Relaxed structures from a DFT study of the aqueous equilibrium [Pd(NH3)3(H2O)]²⁺ + NH3 ⇌ [Pd(NH3)4]²⁺ + H2O

They can include metastable forms and fragments. Learned potentials proposed many of the starting structures.

A dissolved species (12 H, 4 N and 1 Pd atoms, charge +2, singlet), relaxed in B3LYP-D4 in a continuum of water:
17
pbc="F F F"
Pd 0.005 -0.013 -0.013
N -1.068 1.393 1.055
H -0.443 1.981 1.617
H -1.72 0.944 1.706
H -1.622 2.025 0.47
N 1.087 -1.417 -1.07
H 1.365 -2.225 -0.506
H 1.947 -1.003 -1.444
H 0.56 -1.784 -1.87
N -0.701 0.782 -1.782
H -0.432 1.767 -1.874
H -1.725 0.747 -1.819
H -0.357 0.301 -2.618
N 0.688 -0.773 1.783
H 1.426 -1.475 1.68
H -0.076 -1.219 2.302
H 1.065 -0.032 2.383

A dissolved species (12 H, 4 N and 1 Pd atoms, charge +2, singlet), relaxed in B3LYP-D4 in a continuum of water:
17
pbc="F F F"
Pd 0 0 0
N -0.005 1.394 1.523
H -0.185 0.95 2.429
H -0.743 2.092 1.379
H 0.876 1.909 1.614
N -1.908 -0.583 0.533
H -1.917 -1.556 0.856
H -2.548 -0.526 -0.266
H -2.317 -0.017 1.282
N 1.907 0.584 -0.534
H 2.27 0.099 -1.36
H 1.943 1.588 -0.739
H 2.571 0.411 0.228
N 0.006 -1.395 -1.521
H 0.072 -0.938 -2.437
H 0.811 -2.026 -1.443
H -0.832 -1.984 -1.544

A dissolved species with 12 outer waters (36 H, 4 N, 12 O and 1 Pd atoms, charge +2, singlet), relaxed in B3LYP-D4 in a continuum of water:
53
pbc="F F F"
Pd -0.177 0.68 0.363
N -1.533 1.5 1.686
H -1.911 2.389 1.351
H -1.127 1.679 2.607
H -2.321 0.847 1.813
N 1.196 -0.128 -0.943
H 1.305 -1.14 -0.761
H 2.112 0.312 -0.82
H 0.942 -0.018 -1.927
N -1.233 1.436 -1.235
H -0.647 2.152 -1.685
H -2.123 1.871 -0.981
H -1.43 0.685 -1.913
N 0.897 -0.059 1.96
H 1.677 -0.663 1.693
H 0.281 -0.601 2.582
H 1.277 0.745 2.483
O -1.702 -1.055 -2.764
H -0.967 -1.711 -2.895
H -2.279 -1.153 -3.536
O -0.317 -3.725 1.735
H -0.636 -2.998 2.325
H 0.167 -4.328 2.319
O 1.282 5.552 -3.379
H 0.902 5.425 -4.263
H 0.814 6.325 -3.024
O 1.583 2.628 2.998
H 2.482 2.933 3.189
H 1.296 3.151 2.212
O -3.371 -0.785 1.811
H -3.203 -1.259 0.954
H -4.283 -0.993 2.061
O -1.244 -1.651 3.29
H -2.078 -1.351 2.851
H -1.492 -1.892 4.195
O 0.246 -2.935 -2.917
H 0.622 -3.003 -2.002
H 0.998 -2.706 -3.483
O -2.674 -2.123 -0.428
H -3.235 -2.871 -0.677
H -2.396 -1.709 -1.281
O 1.254 -2.982 -0.39
H 2.121 -3.43 -0.263
H 0.693 -3.241 0.381
O 0.992 3.334 -1.773
H 1.792 2.8 -1.898
H 1.107 4.119 -2.36
O 3.719 -4.223 -0.04
H 4.453 -3.694 -0.39
H 3.78 -5.065 -0.517
O 0.63 4.104 0.861
H 0.789 3.815 -0.07
H 0.969 5.011 0.901
